Relaxed structures: Cmc21 K2S3(100) on Fd-3m Si(100)

2 cells of K2S3(100) on 10 of Si(100), with [001] along [011]; the film is strained by +4.5% and −2.7% in the plane and −0.2% along its normal. The learned potential PET-MAD placed the film on the substrate, for up to three pairs of terminations. DFT then relaxed up to 6 Å on each side of the interface, with the rest of the substrate held and the rest of the film rigid, and the same atoms of each slab alone.

The interface (20 H, 40 K, 60 S and 170 Si atoms), relaxed in r2SCAN+rVV10:
290
Lattice="7.6806 0 0 0 19.2015 0 0 0 56" pbc="T T F"
H 1.923 1.659 6.866
H 5.763 1.659 6.866
H 1.923 5.5 6.866
H 5.763 5.5 6.866
H 1.923 9.34 6.866
H 5.763 9.34 6.866
H 1.923 13.18 6.866
H 5.763 13.18 6.866
H 1.923 17.021 6.866
H 5.763 17.021 6.866
H 1.915 3.691 8.016
H 5.755 3.691 8.016
H 1.915 7.531 8.016
H 5.755 7.531 8.016
H 1.915 11.371 8.016
H 5.755 11.371 8.016
H 1.915 15.211 8.016
H 5.755 15.211 8.016
H 1.915 19.052 8.016
H 5.755 19.052 8.016
Si 1.92 2.223 8.24
Si 5.76 2.223 8.24
Si 1.92 6.063 8.24
Si 5.76 6.063 8.24
Si 1.92 9.904 8.24
Si 5.76 9.904 8.24
Si 1.92 13.744 8.24
Si 5.76 13.744 8.24
Si 1.92 17.584 8.24
Si 5.76 17.584 8.24
Si 3.839 1.895 9.531
Si 7.679 1.895 9.531
Si 3.839 5.736 9.531
Si 7.679 5.736 9.531
Si 3.839 9.576 9.531
Si 7.679 9.576 9.531
Si 3.839 13.416 9.531
Si 7.679 13.416 9.531
Si 3.839 17.257 9.531
Si 7.679 17.257 9.531
Si 0 3.818 10.887
Si 3.841 3.818 10.887
Si 0 7.658 10.887
Si 3.841 7.658 10.887
Si 0 11.498 10.887
Si 3.841 11.498 10.887
Si 0 15.339 10.887
Si 3.841 15.339 10.887
Si 0 19.179 10.887
Si 3.841 19.179 10.887
Si 1.92 0.002 12.243
Si 5.76 0.002 12.243
Si 1.92 3.842 12.243
Si 5.76 3.842 12.243
Si 1.92 7.683 12.243
Si 5.76 7.683 12.243
Si 1.92 11.523 12.243
Si 5.76 11.523 12.243
Si 1.92 15.363 12.243
Si 5.76 15.363 12.243
Si 1.92 1.92 13.598
Si 5.76 1.92 13.598
Si 1.92 5.76 13.598
Si 5.76 5.76 13.598
Si 1.92 9.601 13.598
Si 5.76 9.601 13.598
Si 1.92 13.441 13.598
Si 5.76 13.441 13.598
Si 1.92 17.281 13.598
Si 5.76 17.281 13.598
Si 0 1.92 14.956
Si 3.84 1.92 14.956
Si 0 5.76 14.956
Si 3.84 5.76 14.956
Si 0 9.601 14.956
Si 3.84 9.601 14.956
Si 0 13.441 14.956
Si 3.84 13.441 14.956
Si 0 17.281 14.956
Si 3.84 17.281 14.956
Si 0 0 16.314
Si 3.84 0 16.314
Si 0 3.84 16.314
Si 3.84 3.84 16.314
Si 0 7.681 16.314
Si 3.84 7.681 16.314
Si 0 11.521 16.314
Si 3.84 11.521 16.314
Si 0 15.361 16.314
Si 3.84 15.361 16.314
Si 1.92 0 17.671
Si 5.76 0 17.671
Si 1.92 3.84 17.671
Si 5.76 3.84 17.671
Si 1.92 7.681 17.671
Si 5.76 7.681 17.671
Si 1.92 11.521 17.671
Si 5.76 11.521 17.671
Si 1.92 15.361 17.671
Si 5.76 15.361 17.671
Si 1.92 1.92 19.029
Si 5.76 1.92 19.029
Si 1.92 5.76 19.029
Si 5.76 5.76 19.029
Si 1.92 9.601 19.029
Si 5.76 9.601 19.029
Si 1.92 13.441 19.029
Si 5.76 13.441 19.029
Si 1.92 17.281 19.029
Si 5.76 17.281 19.029
Si 0 1.92 20.387
Si 3.84 1.92 20.387
Si 0 5.76 20.387
Si 3.84 5.76 20.387
Si 0 9.601 20.387
Si 3.84 9.601 20.387
Si 0 13.441 20.387
Si 3.84 13.441 20.387
Si 0 17.281 20.387
Si 3.84 17.281 20.387
Si 0 0 21.744
Si 3.84 0 21.744
Si 0 3.84 21.744
Si 3.84 3.84 21.744
Si 0 7.681 21.744
Si 3.84 7.681 21.744
Si 0 11.521 21.744
Si 3.84 11.521 21.744
Si 0 15.361 21.744
Si 3.84 15.361 21.744
Si 1.92 0 23.102
Si 5.76 0 23.102
Si 1.92 3.84 23.102
Si 5.76 3.84 23.102
Si 1.92 7.681 23.102
Si 5.76 7.681 23.102
Si 1.92 11.521 23.102
Si 5.76 11.521 23.102
Si 1.92 15.361 23.102
Si 5.76 15.361 23.102
Si 1.92 1.92 24.46
Si 5.76 1.92 24.46
Si 1.92 5.76 24.46
Si 5.76 5.76 24.46
Si 1.92 9.601 24.46
Si 5.76 9.601 24.46
Si 1.92 13.441 24.46
Si 5.76 13.441 24.46
Si 1.92 17.281 24.46
Si 5.76 17.281 24.46
Si 0.012 1.909 25.79
Si 3.847 5.752 25.769
Si 3.84 9.556 25.825
Si 7.667 9.609 25.773
Si 7.678 13.396 25.817
Si 3.835 13.529 25.812
Si 3.837 17.283 25.813
Si 3.839 1.914 25.898
Si 0.007 5.746 25.884
Si 7.679 17.335 25.853
Si 3.781 11.562 27.042
Si 7.633 15.337 27.103
Si 0.041 3.752 27.212
Si 3.856 3.928 27.204
Si 3.838 7.601 27.207
Si 7.648 7.769 27.171
Si 7.667 11.457 27.193
Si 0.033 0.081 27.257
Si 3.822 15.424 27.256
Si 3.816 19.12 27.251
Si 5.66 11.44 28.444
Si 1.887 7.731 28.524
Si 1.955 11.399 28.494
Si 1.806 15.444 28.521
Si 1.97 3.766 28.624
Si 5.799 3.923 28.559
Si 5.808 7.511 28.637
Si 5.806 15.466 28.571
Si 5.772 19.147 28.592
Si 1.942 0.054 28.727
Si 4.726 9.476 29.325
Si 1.833 13.412 29.635
Si 5.022 1.965 29.655
Si 1.186 5.782 29.652
Si 5.66 13.394 29.704
Si 2.46 9.577 29.947
Si 1.069 17.268 29.857
Si 6.309 17.291 30.016
Si 2.581 1.945 30.085
Si 6.437 5.696 30.055
S 7.616 13.144 30.919
S 3.71 13.408 30.898
S 2.408 6.059 31.502
S 6.184 1.994 31.555
S 0.959 16.821 32.064
K 4.106 18.803 32.131
K 1.245 3.566 32.82
K 5.657 15.18 32.803
K 7.633 10.433 32.889
K 5.217 5.572 33.1
S 1.113 6.676 33.084
S 4.866 2.518 33.163
K 3.659 8.986 33.217
K 1.786 13.698 33.342
K 0.238 0.226 33.411
S 5.135 12.132 33.414
S 2.568 16.647 33.475
S 6.238 3.019 34.639
S 2.355 6.259 34.691
S 6.566 12.818 34.796
S 6.307 7.862 34.941
S 2.535 1.638 35.001
S 6.313 17.322 34.989
S 2.345 11.17 35.05
K 1.733 18.011 36.409
K 5.346 10.491 36.468
K 5.291 0.775 36.589
S 1.225 1.889 36.623
S 5.084 7.411 36.592
K 3.84 13.508 36.613
S 5.081 16.934 36.619
K 3.693 4.014 36.722
K 7.534 5.287 36.657
K 1.403 8.508 36.665
S 1.097 11.512 36.714
K 7.48 14.886 36.843
S 2.381 1.406 38.297
S 6.216 7.83 38.302
S 2.381 11.007 38.297
S 6.216 17.431 38.302
S 6.224 3.027 38.61
S 2.373 6.206 38.607
S 6.224 12.628 38.61
S 2.373 15.807 38.607
K 7.51 0.495 40.269
S 5.047 2.556 40.268
K 1.428 3.647 40.268
K 5.273 5.587 40.268
S 1.2 6.677 40.268
K 3.661 8.739 40.269
K 7.51 10.095 40.269
S 5.047 12.157 40.268
K 1.428 13.248 40.268
K 5.273 15.188 40.268
S 1.2 16.278 40.268
K 3.661 18.34 40.269
S 6.216 3.03 41.931
S 2.381 6.206 41.926
S 6.216 12.631 41.931
S 2.381 15.807 41.926
S 2.373 1.406 42.236
S 6.224 7.828 42.239
S 2.373 11.007 42.236
S 6.224 17.428 42.239
K 5.249 0.78 43.861
S 1.199 1.904 43.896
K 3.707 3.999 43.904
K 7.554 5.235 43.903
S 5.048 7.325 43.897
K 1.409 8.453 43.861
K 5.249 10.381 43.861
S 1.199 11.505 43.896
K 3.707 13.6 43.904
K 7.554 14.836 43.903
S 5.048 16.926 43.897
K 1.409 18.054 43.861
S 2.389 1.546 45.584
S 6.229 7.691 45.59
S 2.389 11.147 45.584
S 6.229 17.291 45.59
S 6.217 3.012 45.813
S 2.367 6.222 45.815
S 6.217 12.613 45.813
S 2.367 15.823 45.815
K 7.585 0.382 47.255
K 3.739 8.851 47.25
K 7.585 9.983 47.255
K 3.739 18.452 47.25
S 5.178 2.367 47.515
S 1.333 6.861 47.522
S 5.178 11.968 47.515
S 1.333 16.462 47.522
K 1.518 3.813 47.791
K 5.365 5.416 47.795
K 1.518 13.414 47.791
K 5.365 15.017 47.795
S 6.452 2.583 49.123
S 2.614 6.655 49.124
S 6.452 12.183 49.123
S 2.614 16.256 49.124

The strained slab of Cmc21 K2S3(100) alone (40 K and 60 S atoms), relaxed in r2SCAN+rVV10:
100
Lattice="7.6806 0 0 0 19.2015 0 0 0 30.72" pbc="T T F"
S 6.452 2.626 6.53
S 2.61 6.601 6.528
S 6.473 12.239 6.528
S 2.636 16.189 6.53
K 1.546 3.814 7.818
K 5.381 5.413 7.821
K 1.601 13.397 7.802
K 5.445 15.029 7.802
S 5.175 2.371 8.129
S 1.332 6.853 8.128
S 5.178 11.987 8.116
S 1.338 16.439 8.115
K 7.574 0.41 8.39
K 3.731 8.813 8.393
K 7.568 10.014 8.393
K 3.728 18.41 8.403
S 6.206 3.042 9.833
S 2.366 6.185 9.832
S 6.199 12.642 9.832
S 2.355 15.786 9.833
S 2.391 1.532 10.057
S 6.232 7.697 10.06
S 2.393 11.126 10.058
S 6.235 17.302 10.062
S 1.177 1.894 11.733
K 3.685 3.996 11.72
K 7.525 5.232 11.717
S 5.017 7.334 11.735
S 1.179 11.493 11.732
K 3.682 13.598 11.714
K 7.522 14.829 11.715
S 5.019 16.935 11.734
K 5.223 0.787 11.759
K 1.381 8.441 11.757
K 5.223 10.386 11.761
K 1.38 18.043 11.761
S 2.366 1.403 13.387
S 6.201 7.827 13.393
S 2.366 11.004 13.387
S 6.201 17.428 13.393
S 6.209 3.024 13.701
S 2.359 6.203 13.698
S 6.209 12.625 13.701
S 2.359 15.804 13.698
K 7.495 0.491 15.36
S 5.032 2.553 15.359
K 1.413 3.644 15.358
K 5.258 5.584 15.358
S 1.185 6.674 15.359
K 3.646 8.736 15.36
K 7.495 10.092 15.36
S 5.032 12.153 15.359
K 1.413 13.244 15.358
K 5.258 15.185 15.358
S 1.185 16.275 15.359
K 3.646 18.337 15.36
S 6.201 3.027 17.022
S 2.366 6.203 17.017
S 6.201 12.627 17.022
S 2.366 15.804 17.017
S 2.359 1.403 17.327
S 6.209 7.824 17.33
S 2.359 11.003 17.327
S 6.209 17.425 17.33
K 5.234 0.777 18.952
S 1.184 1.901 18.987
K 3.692 3.996 18.995
K 7.54 5.232 18.993
S 5.034 7.322 18.987
K 1.394 8.45 18.952
K 5.234 10.378 18.952
S 1.184 11.502 18.987
K 3.692 13.597 18.995
K 7.54 14.832 18.993
S 5.034 16.922 18.987
K 1.394 18.051 18.952
S 2.375 1.543 20.675
S 6.214 7.687 20.681
S 2.375 11.144 20.675
S 6.214 17.288 20.681
S 6.202 3.009 20.904
S 2.353 6.219 20.906
S 6.202 12.61 20.904
S 2.353 15.82 20.906
K 7.57 0.379 22.346
K 3.724 8.848 22.341
K 7.57 9.98 22.346
K 3.724 18.449 22.341
S 5.163 2.364 22.606
S 1.319 6.858 22.613
S 5.163 11.965 22.606
S 1.319 16.459 22.613
K 1.503 3.81 22.881
K 5.351 5.413 22.886
K 1.503 13.411 22.881
K 5.351 15.014 22.886
S 6.438 2.58 24.214
S 2.6 6.652 24.215
S 6.438 12.18 24.214
S 2.6 16.253 24.215
